Relaxed point defects in GeSn3O8 (C2/c)

Each is one defect in a periodic cell, named by the atoms that it adds and removes. Nearby atoms may have rearranged, and its site needn't be the most stable one. Unless it was free, the lattice is the bulk crystal's, which may come from another functional.

One interstitial Ge atom (Ge9O64Sn24, charge +2), loosely relaxed in r2SCAN:
97
Lattice="-0.2026 0 10.231 9.1621 0 5.1262 0 11.262 0" pbc="T T T"
Sn 2.179 6.629 1.24
O 1.045 2.337 2.047
O 1.101 5.004 2.047
O 0.943 7.87 2.23
O 1.162 10.762 2.231
O 3.297 6.219 2.9
O 3.504 9.033 2.856
O 3.472 3.395 2.976
O 3.301 0.726 3.142
Sn -0.032 1.986 3.683
Sn 2.168 4.721 3.778
Sn 4.536 7.495 3.843
Sn 6.776 10.304 3.837
Ge 4.508 1.997 3.856
Sn 2.274 10.27 3.862
O 5.673 0.723 4.604
O 1.067 6.326 4.592
O 5.591 3.382 4.673
O 5.806 6.21 4.725
O 0.998 8.921 4.66
O 0.987 3.474 4.793
O 5.516 9.073 4.815
O 1.012 0.614 4.855
O 3.49 2.273 5.406
O 8.102 7.876 5.426
O 3.28 5.109 5.457
O 3.443 7.918 5.546
O 8.038 2.342 5.628
O 7.972 5 5.593
O 3.319 10.569 5.601
O 7.811 10.712 5.564
Sn 2.132 6.571 6.331
Sn 2.407 0.964 6.408
Sn 6.684 0.984 6.385
Sn 4.504 3.826 6.387
Ge 9.106 3.798 6.401
Sn 6.87 6.625 6.417
Sn -0.074 9.1 6.379
Ge 4.485 9.302 6.4
Sn 9.104 9.439 6.414
O 1.043 4.911 7.143
O 0.802 2.086 7.192
O 5.584 10.6 7.18
O 0.993 10.693 7.196
O 5.744 5.099 7.295
O 5.527 7.93 7.255
O 5.431 2.227 7.373
O 0.913 7.744 7.442
O 8.08 3.518 7.949
O 3.2 6.196 8.029
O 3.402 9.083 7.963
O 7.748 0.638 8.127
O 3.313 3.357 8.054
O 7.913 6.326 8.146
O 8.009 8.999 8.101
O 3.247 0.692 8.191
Ge 4.379 2.016 8.938
Sn 2.047 4.731 8.916
Sn 4.427 7.509 8.943
Ge 9.065 7.557 8.902
Sn 6.647 10.297 8.907
Sn 6.811 4.699 8.985
Sn 2.165 10.313 8.988
Sn -0.171 1.959 9.129
O 5.406 0.649 9.724
O 0.935 6.343 9.734
O 5.446 3.383 9.79
O 0.817 9.03 9.798
O 1.084 0.585 9.882
O 0.809 3.516 9.946
O 5.665 6.205 9.854
O 5.416 9.068 9.943
O 3.359 2.238 10.525
O 8.059 2.438 10.502
O 8.036 7.707 10.496
O 3.118 5.116 10.592
O 3.308 7.914 10.626
O 7.879 10.385 10.559
O 7.853 4.986 10.72
O 3.201 10.557 10.761
Ge 9.023 3.79 11.445
Sn 8.503 0.757 11.531
Ge 5.976 0.868 11.461
Sn 4.34 3.821 11.497
Sn 6.738 6.587 11.547
Ge 4.328 9.26 11.507
Sn 2.174 0.961 11.559
O 5.423 10.567 12.328
O 5.649 5.044 12.406
O 5.415 7.91 12.358
O 5.237 2.177 12.47
O 8.02 3.422 13.068
O 7.911 8.974 13.205
O 7.821 6.326 13.28
O 7.867 0.535 13.428
Sn 6.75 4.677 14.084
Ge 8.93 7.579 14.119

One interstitial Ge atom (Ge9O64Sn24, charge +3, atomic moments summing to 0.8 μB), loosely relaxed in r2SCAN:
97
Lattice="-0.2026 0 10.231 9.1621 0 5.1262 0 11.262 0" pbc="T T T"
Sn 2.164 6.624 1.24
Sn 2.363 0.97 1.323
O 1.031 2.338 2.059
O 1.094 4.995 2.055
O 0.943 7.88 2.235
O 1.166 10.768 2.236
O 3.286 6.213 2.899
O 3.517 9.045 2.858
O 3.483 3.389 2.967
O 3.321 0.729 3.125
Sn -0.066 1.982 3.681
Ge 4.517 2.004 3.847
Sn 2.154 4.708 3.782
Sn 4.529 7.486 3.84
Sn 6.774 10.292 3.841
Sn 2.286 10.276 3.863
O 5.676 0.719 4.593
O 1.055 6.33 4.597
O 5.599 3.379 4.668
O 5.799 6.206 4.727
O 0.969 8.954 4.666
O 0.924 3.468 4.797
O 5.52 9.066 4.814
O 1.057 0.637 4.86
O 3.488 2.3 5.384
O 8.099 7.89 5.427
O 3.264 5.102 5.452
O 3.433 7.924 5.538
O 7.847 10.748 5.516
O 8.03 2.334 5.621
O 7.969 4.997 5.596
O 3.336 10.571 5.601
Sn 2.127 6.571 6.331
Sn 2.515 0.976 6.439
Sn 6.681 0.98 6.378
Sn 4.51 3.84 6.38
Ge 9.103 3.793 6.399
Sn 6.871 6.633 6.409
Sn -0.106 9.078 6.385
Ge 4.491 9.287 6.399
Sn 9.106 9.45 6.413
O 1.031 4.909 7.139
O 0.879 2.08 7.229
O 5.598 10.593 7.173
O 1.022 10.657 7.201
O 5.737 5.111 7.291
O 5.524 7.926 7.256
O 5.421 2.215 7.366
O 0.898 7.739 7.443
O 3.318 3.351 8.047
O 8.057 3.507 7.95
O 3.192 6.187 8.026
O 3.401 9.075 7.959
O 7.75 0.618 8.12
O 7.91 6.332 8.142
O 8.01 9.01 8.104
O 3.294 0.67 8.232
Sn 2.035 4.718 8.911
Sn 4.417 7.499 8.939
Ge 9.065 7.56 8.898
Sn 6.647 10.287 8.906
Ge 4.394 2.039 8.95
Sn 6.802 4.718 8.971
Sn 2.179 10.293 9.005
O 0.924 6.332 9.736
O 5.463 0.668 9.751
O 5.455 3.389 9.791
O 0.824 9.02 9.804
O 1.068 0.573 9.866
O 0.803 3.497 9.949
O 5.654 6.204 9.858
O 5.407 9.076 9.94
O 3.37 2.239 10.531
O 8.004 7.723 10.481
O 8.015 2.325 10.582
O 3.108 5.117 10.584
O 3.299 7.911 10.623
O 7.805 10.462 10.64
O 7.83 4.965 10.717
O 3.212 10.568 10.767
Sn 8.73 0.715 11.524
Ge 5.948 0.853 11.488
Sn 4.339 3.842 11.49
Ge 8.998 3.798 11.457
Sn 6.726 6.587 11.549
Ge 4.316 9.246 11.499
O 5.442 10.571 12.322
O 5.643 5.05 12.412
O 5.416 7.923 12.361
O 5.28 2.189 12.46
O 8.026 3.424 13.066
O 7.91 8.987 13.217
O 7.749 0.611 13.272
O 7.814 6.332 13.278
Sn 6.752 4.684 14.086
Ge 8.934 7.574 14.125
Sn 8.967 1.949 14.248

One interstitial Sn atom (Ge8O64Sn25, charge +4), loosely relaxed in r2SCAN:
97
Lattice="-0.2026 0 10.231 9.1621 0 5.1262 0 11.262 0" pbc="T T T"
Sn 2.166 6.567 1.245
Sn 1.904 1.042 1.257
O 1.099 4.966 2.061
O 1.052 2.453 2.228
O 1.177 10.696 2.189
O 0.988 7.849 2.255
O 3.574 8.983 2.843
O 3.427 0.715 2.913
O 3.332 6.149 2.887
O 3.618 3.354 2.984
Sn -0.052 1.882 3.818
Sn 2.174 4.679 3.783
Ge -0.061 7.572 3.826
Ge 4.591 2.029 3.942
Sn 4.545 7.419 3.895
Sn 2.333 10.239 3.854
Sn 6.82 10.231 3.856
O 5.712 0.689 4.575
O 1.096 6.329 4.597
O 1.263 0.598 4.659
O 5.683 3.351 4.707
O 0.987 8.984 4.672
O 0.983 3.429 4.8
O 5.835 6.154 4.756
O 5.546 9.031 4.812
O 3.529 2.238 5.43
O 8.14 7.834 5.388
O 3.276 5.098 5.454
O 3.454 7.912 5.549
O 7.876 10.688 5.531
O 8.181 2.212 5.607
O 8.004 4.947 5.602
O 3.403 10.586 5.573
Sn 2.115 6.602 6.346
Sn 2.306 0.949 6.399
Sn 6.739 0.951 6.376
Ge -0.043 3.747 6.35
Ge 9.095 3.745 6.415
Sn 4.52 3.844 6.389
Sn 6.929 6.597 6.429
Ge 4.524 9.307 6.388
Sn 9.121 9.347 6.39
Sn -0.08 9.352 6.386
O 0.85 2.202 7.157
O 1.047 4.944 7.168
O 5.588 7.907 7.221
O 5.647 10.585 7.203
O 1.171 10.686 7.241
O 5.514 2.237 7.349
O 5.773 5.092 7.32
O 0.903 7.835 7.386
O 8.073 3.431 7.968
O 3.213 6.157 8.017
O 3.501 9.03 7.964
O 7.786 0.598 8.113
O 3.358 3.35 8.069
O 8.052 8.983 8.104
O 3.332 0.688 8.199
O 7.95 6.327 8.177
Ge 4.449 2.028 8.838
Sn -0.162 1.928 8.941
Sn 2.046 4.695 8.915
Sn 4.504 7.42 8.882
Ge -0.16 7.577 8.94
Sn 2.225 10.23 8.918
Sn 6.712 10.245 8.927
Sn 6.874 4.674 8.991
O 1.039 0.507 9.736
O 0.963 6.309 9.719
O 5.425 3.357 9.792
O 0.891 8.984 9.804
O 5.627 0.719 9.864
O 5.717 6.15 9.886
O 5.463 8.991 9.934
O 0.863 3.389 9.964
O 7.994 2.471 10.52
O 8.053 7.854 10.521
O 3.366 2.042 10.616
O 3.097 5.014 10.612
O 3.366 7.762 10.595
O 7.865 10.708 10.594
O 7.955 4.971 10.709
O 3.237 10.4 10.759
Sn 4.43 0.526 11.505
Sn 7.156 1.072 11.514
Sn 4.419 3.858 11.504
Sn 6.883 6.564 11.528
Ge 4.423 8.95 11.508
O 5.592 10.378 12.253
O 5.484 2.045 12.389
O 5.751 5.008 12.392
O 5.476 7.752 12.409
O 7.973 3.38 13.027
O 7.95 8.982 13.203
O 7.797 0.507 13.264
O 7.884 6.304 13.286
Sn 6.8 4.69 14.09

One interstitial Sn atom (Ge8O64Sn25, charge +2), loosely relaxed in r2SCAN:
97
Lattice="-0.2026 0 10.231 9.1621 0 5.1262 0 11.262 0" pbc="T T T"
Sn 1.89 1.053 1.278
Sn 2.148 6.581 1.255
O 1.073 4.991 2.07
O 1.032 2.481 2.244
O 1.149 10.697 2.211
O 0.966 7.857 2.263
O 3.415 0.724 2.936
O 3.313 6.166 2.896
O 3.547 8.979 2.856
O 3.582 3.383 3
Sn -0.071 1.896 3.831
Sn 2.157 4.691 3.789
Sn 4.524 7.432 3.906
Sn 2.321 10.253 3.864
Sn 6.799 10.25 3.868
Ge 4.571 2.044 3.952
O 5.702 0.704 4.593
O 1.076 6.34 4.603
O 1.244 0.612 4.675
O 5.663 3.374 4.722
O 0.975 8.986 4.686
O 0.965 3.45 4.814
O 5.815 6.169 4.77
O 5.528 9.036 4.824
O 3.509 2.262 5.445
O 8.12 7.844 5.403
O 3.258 5.119 5.463
O 7.86 10.695 5.549
O 8.164 2.237 5.62
O 7.982 4.968 5.62
O 3.437 7.925 5.565
O 3.384 10.597 5.589
Sn 2.289 0.967 6.412
Sn 6.722 0.969 6.384
Ge -0.061 3.762 6.364
Ge 9.076 3.761 6.428
Sn 4.505 3.862 6.4
Sn 2.099 6.616 6.351
Sn 6.912 6.61 6.446
Ge 4.507 9.323 6.399
Sn -0.103 9.364 6.396
Sn 9.103 9.361 6.404
O 0.841 2.23 7.17
O 1.029 4.968 7.177
O 5.572 7.921 7.231
O 5.626 10.597 7.21
O 1.149 10.693 7.25
O 5.75 5.117 7.336
O 5.5 2.262 7.352
O 0.886 7.845 7.395
O 8.053 3.451 7.981
O 3.197 6.171 8.025
O 3.482 9.036 7.973
O 7.772 0.613 8.118
O 3.341 3.371 8.076
O 8.03 8.988 8.118
O 3.308 0.703 8.202
O 7.934 6.338 8.195
Ge 4.437 2.042 8.846
Sn 2.031 4.706 8.925
Sn 4.49 7.433 8.894
Sn 2.21 10.247 8.93
Sn 6.687 10.261 8.938
Sn -0.175 1.943 8.953
Sn 6.853 4.687 9.006
Ge 9.084 7.588 8.963
O 1.019 0.517 9.745
O 0.943 6.32 9.725
O 5.598 0.726 9.848
O 5.423 3.383 9.798
O 0.871 8.987 9.814
O 5.701 6.165 9.899
O 5.451 8.988 9.945
O 0.846 3.414 9.976
O 7.981 2.496 10.534
O 8.038 7.858 10.534
O 3.367 2.08 10.613
O 3.081 5.037 10.62
O 3.345 7.77 10.603
O 7.852 10.706 10.596
O 7.939 4.995 10.727
O 3.232 10.398 10.765
Sn 4.418 0.545 11.513
Sn 7.139 1.081 11.529
Sn 4.402 3.869 11.515
Sn 6.86 6.58 11.544
Ge 4.401 8.965 11.519
O 5.564 10.378 12.273
O 5.445 2.089 12.418
O 5.729 5.032 12.41
O 5.457 7.76 12.423
O 7.96 3.407 13.046
O 7.931 8.986 13.217
O 7.795 0.517 13.287
O 7.865 6.317 13.302
Sn 6.779 4.701 14.106
Ge 8.983 7.592 14.079

One interstitial Sn atom (Ge8O64Sn25, charge +3, atomic moments summing to 0.9 μB), loosely relaxed in r2SCAN:
97
Lattice="-0.2026 0 10.231 9.1621 0 5.1262 0 11.262 0" pbc="T T T"
Sn 2.167 6.566 1.244
Sn 1.906 1.04 1.26
O 1.095 4.971 2.058
O 1.049 2.458 2.231
O 1.172 10.689 2.194
O 0.987 7.845 2.252
O 3.571 8.974 2.844
O 3.43 0.712 2.919
O 3.331 6.15 2.886
O 3.608 3.361 2.986
Sn -0.055 1.883 3.82
Sn 2.173 4.677 3.78
Ge -0.06 7.572 3.825
Ge 4.59 2.029 3.94
Sn 4.544 7.419 3.895
Sn 2.335 10.24 3.853
Sn 6.82 10.234 3.856
O 5.717 0.69 4.579
O 1.096 6.327 4.595
O 1.261 0.598 4.661
O 5.682 3.357 4.708
O 0.991 8.977 4.672
O 0.982 3.433 4.801
O 5.835 6.154 4.756
O 5.547 9.027 4.812
O 3.529 2.242 5.431
O 8.14 7.831 5.39
O 3.274 5.101 5.452
O 7.877 10.684 5.535
O 8.18 2.217 5.607
O 8.002 4.95 5.605
O 3.455 7.91 5.551
O 3.402 10.584 5.574
Sn 2.115 6.601 6.344
Sn 2.306 0.95 6.399
Sn 6.74 0.952 6.374
Ge -0.044 3.746 6.352
Ge 9.094 3.745 6.416
Sn 4.521 3.846 6.388
Sn 6.929 6.597 6.431
Ge 4.524 9.307 6.388
Sn 9.122 9.347 6.39
Sn -0.079 9.35 6.386
O 0.856 2.21 7.159
O 1.046 4.948 7.167
O 5.59 7.907 7.221
O 5.645 10.583 7.2
O 1.169 10.682 7.239
O 5.516 2.242 7.344
O 5.772 5.097 7.322
O 0.904 7.833 7.385
O 8.071 3.434 7.969
O 3.213 6.157 8.016
O 3.5 9.027 7.963
O 7.787 0.599 8.11
O 3.359 3.354 8.067
O 8.05 8.977 8.105
O 3.329 0.689 8.193
O 7.951 6.325 8.179
Ge 4.452 2.028 8.836
Sn -0.16 1.927 8.941
Sn 2.046 4.694 8.913
Sn 4.505 7.42 8.881
Ge -0.16 7.578 8.941
Sn 2.226 10.234 8.918
Sn 6.709 10.245 8.926
Sn 6.872 4.673 8.995
O 1.037 0.506 9.734
O 0.962 6.307 9.717
O 5.433 3.362 9.789
O 0.891 8.979 9.803
O 5.621 0.714 9.851
O 5.718 6.151 9.887
O 5.467 8.982 9.933
O 0.863 3.394 9.964
O 7.996 2.473 10.524
O 8.056 7.848 10.522
O 3.375 2.054 10.608
O 3.098 5.018 10.609
O 3.365 7.758 10.594
O 7.868 10.696 10.589
O 7.955 4.975 10.712
O 3.245 10.39 10.755
Sn 4.43 0.529 11.502
Sn 7.157 1.065 11.514
Sn 4.419 3.855 11.504
Sn 6.881 6.564 11.531
Ge 4.421 8.953 11.507
O 5.586 10.373 12.258
O 5.473 2.058 12.396
O 5.748 5.013 12.394
O 5.475 7.75 12.409
O 7.976 3.387 13.033
O 7.95 8.977 13.204
O 7.806 0.505 13.27
O 7.884 6.304 13.288
Sn 6.799 4.69 14.09

O in place of one Ge atom (Ge7O65Sn24, charge +2, atomic moments summing to 1.6 μB), loosely relaxed in r2SCAN:
96
Lattice="-0.2026 0 10.231 9.1621 0 5.1262 0 11.262 0" pbc="T T T"
Sn 2.367 0.927 1.324
Sn -0.026 9.414 1.279
O 0.858 5.083 2
O 1.023 2.189 2.177
O 1.246 10.657 2.198
O 0.959 7.837 2.257
O 3.22 6.155 2.901
O 3.559 9.007 2.859
O 3.455 3.354 2.985
O 3.42 0.675 3.068
Ge 4.555 1.924 3.837
Sn 4.557 7.435 3.841
Ge -0.076 7.602 3.848
Sn 6.774 10.27 3.808
Sn 2.174 4.649 3.873
Sn 2.338 10.268 3.873
O 5.692 0.676 4.61
O 1.068 6.302 4.59
O 0.838 3.442 4.733
O 5.661 3.353 4.693
O 0.977 8.976 4.699
O 1.2 0.533 4.755
O 5.893 6.154 4.78
O 5.554 9.007 4.823
O 3.537 2.23 5.414
O 8.154 7.837 5.426
O 8.092 2.191 5.5
O 3.289 5.088 5.494
O 3.465 7.879 5.53
O 7.865 10.658 5.485
O 3.37 10.562 5.613
O 8.257 5.08 5.7
Sn 6.744 0.93 6.357
Sn 2.299 0.955 6.422
Ge -0.123 3.651 6.391
Sn 4.56 3.79 6.39
O 9.125 4.312 6.427
Sn 2.095 6.616 6.352
Ge 4.497 9.314 6.383
Sn -0.127 9.432 6.394
Sn 6.887 6.715 6.496
O 1.044 4.928 7.123
O 0.92 2.246 7.209
O 5.638 10.569 7.168
O 5.852 5.079 7.265
O 5.533 7.937 7.272
O 1.142 10.704 7.311
O 5.552 2.224 7.393
O 0.861 7.842 7.366
O 7.823 0.506 8.042
O 3.219 6.219 8.034
O 3.453 9.054 7.959
O 7.803 3.226 8.063
O 3.456 3.387 8.07
O 8.015 8.961 8.097
O 3.315 0.711 8.178
O 7.943 6.307 8.212
Sn -0.157 1.778 8.943
Sn 2.107 4.7 8.858
Ge -0.176 7.602 8.941
Sn 6.668 10.29 8.924
Sn 9.074 1.78 8.966
Ge 4.453 1.97 8.951
Sn 4.455 7.522 8.958
Sn 2.239 10.288 8.988
Sn 6.804 4.699 9.054
O 5.587 0.712 9.734
O 0.964 6.304 9.704
O 1.109 3.228 9.846
O 5.452 3.385 9.838
O 0.895 8.959 9.819
O 1.082 0.5 9.872
O 5.69 6.216 9.88
O 5.456 9.055 9.954
O 3.342 2.234 10.509
O 8.049 7.842 10.548
O 3.06 5.082 10.646
O 3.376 7.938 10.642
O 7.768 10.705 10.6
O 7.987 2.251 10.695
O 3.272 10.57 10.744
O 7.868 4.929 10.788
Sn 2.022 6.715 11.417
Sn 6.614 0.955 11.486
Sn 4.35 3.792 11.518
Ge 4.413 9.315 11.531
Sn 6.816 6.615 11.561
O 5.542 10.562 12.298
O 5.625 5.086 12.416
O 5.445 7.878 12.383
O 5.369 2.229 12.489
O 7.709 0.537 13.156
O 8.081 3.445 13.183
O 7.933 8.976 13.217
O 7.843 6.301 13.324
Sn 6.738 4.648 14.039

O in place of one Ge atom (Ge7O65Sn24, charge -2), loosely relaxed in r2SCAN:
96
Lattice="-0.2026 0 10.231 9.1621 0 5.1262 0 11.262 0" pbc="T T T"
O 0.304 4.4 0.975
Sn 2.346 1.013 1.326
O 0.989 5.096 1.998
O 1.261 10.665 2.172
O 1.223 2.26 2.324
O 0.962 7.859 2.252
O 3.232 6.173 2.925
O 3.551 9.026 2.858
O 3.546 3.396 2.992
O 3.466 0.655 3.056
Ge 4.558 1.938 3.847
Sn 2.122 4.596 3.792
Sn 4.536 7.457 3.837
Sn 6.773 10.316 3.823
Sn 6.982 4.63 3.92
Sn 2.327 10.323 3.864
O 5.656 0.66 4.634
O 1.058 6.311 4.58
O 5.574 3.378 4.698
O 0.976 8.99 4.687
O 1.157 0.544 4.753
O 0.9 3.425 4.843
O 5.81 6.187 4.755
O 5.531 9.035 4.809
O 3.485 2.216 5.402
O 7.955 2.229 5.405
O 8.142 7.856 5.429
O 3.227 5.054 5.472
O 7.847 10.66 5.508
O 3.453 7.867 5.552
O 3.341 10.55 5.628
O 7.916 5.01 5.707
Sn 2.253 0.965 6.425
Sn 6.77 1.016 6.364
Sn 4.511 3.781 6.403
Sn 2.08 6.565 6.351
Ge 4.495 9.309 6.394
Sn 9.133 9.423 6.404
Sn 6.894 6.63 6.456
O 0.903 2.234 7.243
O 1.013 4.931 7.155
O 5.632 10.565 7.161
O 5.721 5.117 7.326
O 5.55 7.916 7.255
O 1.151 10.67 7.305
O 5.445 2.174 7.357
O 0.857 7.833 7.356
O 7.851 0.497 8.024
O 3.181 6.193 8.048
O 3.46 9.043 7.981
O 7.909 3.29 8.091
O 3.431 3.38 8.092
O 8.027 8.987 8.109
O 3.289 0.704 8.191
O 7.926 6.349 8.207
Sn 9.072 1.896 8.883
Sn 2.042 4.645 8.914
Sn 4.465 7.469 8.945
Sn 6.67 10.311 8.904
Sn -0.174 1.86 9.028
Ge 4.455 1.968 8.957
Sn 6.874 4.638 8.988
Ge 9.078 7.601 8.964
Sn 2.242 10.305 9.004
O 5.622 0.703 9.72
O 0.987 6.356 9.691
O 1.113 3.191 9.822
O 5.473 3.383 9.822
O 0.883 8.981 9.808
O 1.062 0.481 9.896
O 5.713 6.183 9.875
O 5.455 9.043 9.928
O 3.49 2.153 10.573
O 3.11 5.074 10.639
O 8.045 7.83 10.555
O 3.37 7.912 10.639
O 7.75 10.667 10.611
O 8.004 2.23 10.704
O 3.278 10.56 10.75
O 7.884 4.925 10.777
Sn 2.013 6.666 11.439
Sn 6.644 0.957 11.49
Ge 9.024 3.635 11.535
Sn 4.409 3.775 11.515
Ge 4.413 9.304 11.515
Sn 9.033 9.413 11.519
Sn 6.818 6.562 11.561
O 5.559 10.545 12.287
O 5.434 7.862 12.359
O 5.428 2.217 12.522
O 5.67 5.058 12.454
O 8.031 3.448 13.131
O 7.74 0.534 13.162
O 7.928 8.996 13.227
O 7.835 6.33 13.325
Ge 8.978 7.604 14.074

O in place of one Ge atom (Ge7O65Sn24, charge -4), loosely relaxed in r2SCAN:
96
Lattice="-0.2026 0 10.231 9.1621 0 5.1262 0 11.262 0" pbc="T T T"
O 1.252 4.131 0.901
O 1.095 5.13 2.025
O 0.965 7.891 2.249
O 1.234 10.707 2.162
O 1.25 2.235 2.473
O 3.274 6.22 2.947
O 3.534 9.069 2.851
O 3.446 0.698 3.012
O 3.57 3.436 2.999
Ge 4.531 1.959 3.838
Sn 2.087 4.615 3.752
Sn 4.501 7.506 3.848
Sn 6.743 10.309 3.811
Sn 2.318 10.387 3.834
Sn 6.963 4.646 3.951
O 5.632 0.666 4.618
O 1.054 6.34 4.609
O 5.551 3.36 4.729
O 5.721 6.225 4.734
O 0.97 9.028 4.667
O 1.119 0.537 4.773
O 5.491 9.065 4.805
O 0.862 3.463 4.853
O 3.455 2.215 5.409
O 7.99 2.184 5.429
O 8.113 7.904 5.412
O 3.18 5.032 5.475
O 7.78 10.643 5.515
O 7.915 5.07 5.588
O 3.413 7.869 5.585
O 3.327 10.553 5.626
Sn 2.243 0.955 6.43
Sn 6.736 1.019 6.353
Sn 4.476 3.796 6.425
Sn 2.065 6.51 6.413
Sn 6.917 6.566 6.403
Ge 4.471 9.283 6.404
Sn -0.127 9.42 6.378
Sn 9.133 9.447 6.383
O 0.8 2.147 7.14
O 5.556 7.892 7.242
O 5.594 10.565 7.165
O 1.014 4.876 7.261
O 5.702 5.116 7.348
O 1.152 10.653 7.312
O 5.411 2.167 7.353
O 0.841 7.832 7.351
O 7.817 0.51 8.023
O 3.455 9.034 7.992
O 7.896 3.297 8.071
O 3.428 3.413 8.135
O 3.152 6.163 8.091
O 8.032 9.016 8.102
O 3.25 0.718 8.22
O 7.93 6.372 8.203
Sn 9.018 1.908 8.928
Sn 4.456 7.427 8.938
Sn 6.656 10.303 8.892
Ge 4.432 2 8.963
Sn 6.901 4.663 8.986
Ge 9.085 7.62 8.953
Sn 2.235 10.283 9.017
Sn 1.929 4.564 9.145
O 1.388 2.711 9.585
O 5.602 0.702 9.694
O 0.992 6.397 9.71
O 5.494 3.398 9.824
O 0.88 8.96 9.803
O 0.927 0.313 9.931
O 5.767 6.218 9.87
O 5.439 9.045 9.911
O 8.037 7.859 10.542
O 3.582 2.13 10.646
O 3.315 5.216 10.59
O 3.354 7.941 10.63
O 7.729 10.675 10.607
O 7.925 2.266 10.695
O 3.261 10.584 10.742
O 7.896 4.949 10.794
Sn 6.593 0.963 11.468
Sn 2.04 1.117 11.466
Sn 4.438 3.812 11.526
Sn 2.025 6.665 11.469
Ge 4.389 9.317 11.493
Ge 9.016 3.64 11.561
Sn 6.819 6.594 11.571
O 5.531 10.558 12.273
O 5.424 7.899 12.355
O 5.459 2.248 12.547
O 5.706 5.07 12.459
O 7.697 0.509 13.131
O 8.034 3.446 13.16
O 7.925 9.023 13.216
O 7.832 6.369 13.308
Sn 8.936 1.791 14.114
Ge 8.967 7.608 14.084

O in place of one Ge atom (Ge7O65Sn24, charge +1, atomic moments summing to 0.8 μB), loosely relaxed in r2SCAN:
96
Lattice="-0.2026 0 10.231 9.1621 0 5.1262 0 11.262 0" pbc="T T T"
O -0.025 4.279 1.278
Sn -0.026 9.422 1.278
O 0.861 5.076 1.991
O 1.11 2.207 2.183
O 1.261 10.663 2.179
O 0.964 7.844 2.253
O 3.22 6.161 2.908
O 3.562 9.017 2.86
O 3.472 3.363 2.984
O 3.434 0.671 3.061
Ge 4.556 1.931 3.839
Sn 4.556 7.443 3.842
Ge -0.071 7.605 3.844
Sn 6.777 10.291 3.813
Sn 2.165 4.646 3.859
Sn 2.332 10.292 3.868
O 5.678 0.672 4.619
O 1.069 6.306 4.592
O 1.19 0.558 4.74
O 5.642 3.363 4.696
O 0.977 8.986 4.691
O 0.896 3.424 4.786
O 5.892 6.16 4.775
O 5.55 9.016 4.823
O 3.518 2.23 5.404
O 8.148 7.842 5.43
O 8.005 2.205 5.495
O 3.285 5.083 5.494
O 3.463 7.869 5.536
O 7.851 10.662 5.5
O 3.359 10.56 5.618
O 8.258 5.071 5.7
Sn 6.718 0.931 6.382
Sn 2.28 0.966 6.421
Ge -0.126 3.654 6.392
Sn 4.54 3.776 6.405
Sn 2.094 6.596 6.363
Ge 4.489 9.307 6.388
Sn -0.127 9.421 6.394
Sn 6.894 6.694 6.496
O 1.03 4.934 7.132
O 0.913 2.257 7.236
O 5.631 10.555 7.181
O 5.852 5.064 7.258
O 5.531 7.922 7.268
O 1.14 10.698 7.295
O 5.484 2.189 7.375
O 0.859 7.839 7.366
O 7.838 0.509 8.04
O 3.447 9.042 7.965
O 7.923 3.299 8.076
O 3.437 3.385 8.089
O 3.201 6.197 8.052
O 8.022 8.972 8.1
O 3.298 0.705 8.183
O 7.945 6.327 8.212
Sn 9.079 1.838 8.924
Sn 2.063 4.666 8.887
Sn 6.679 10.295 8.934
Sn -0.172 1.832 8.984
Ge 4.455 1.961 8.954
Sn 6.848 4.664 9.025
Sn 4.454 7.5 8.957
Sn 2.229 10.295 8.978
O 5.611 0.706 9.728
O 0.963 6.325 9.702
O 0.994 3.29 9.84
O 5.472 3.384 9.822
O 0.887 8.972 9.813
O 1.071 0.508 9.871
O 5.707 6.196 9.86
O 5.461 9.042 9.948
O 3.425 2.188 10.534
O 8.049 7.84 10.547
O 3.377 7.921 10.646
O 7.769 10.698 10.616
O 7.999 2.256 10.678
O 3.059 5.065 10.653
O 3.279 10.555 10.73
O 7.88 4.934 10.781
Sn 2.014 6.693 11.419
Sn 2.193 0.93 11.528
Sn 6.63 0.966 11.49
Sn 4.369 3.775 11.505
Sn 6.814 6.596 11.549
Ge 4.418 9.307 11.526
O 5.549 10.561 12.293
O 5.623 5.084 12.416
O 5.445 7.87 12.377
O 5.392 2.23 12.506
O 8.017 3.426 13.129
O 7.718 0.555 13.17
O 7.931 8.985 13.223
O 7.839 6.306 13.321
Sn 6.742 4.646 14.05
Ge 8.98 7.605 14.069
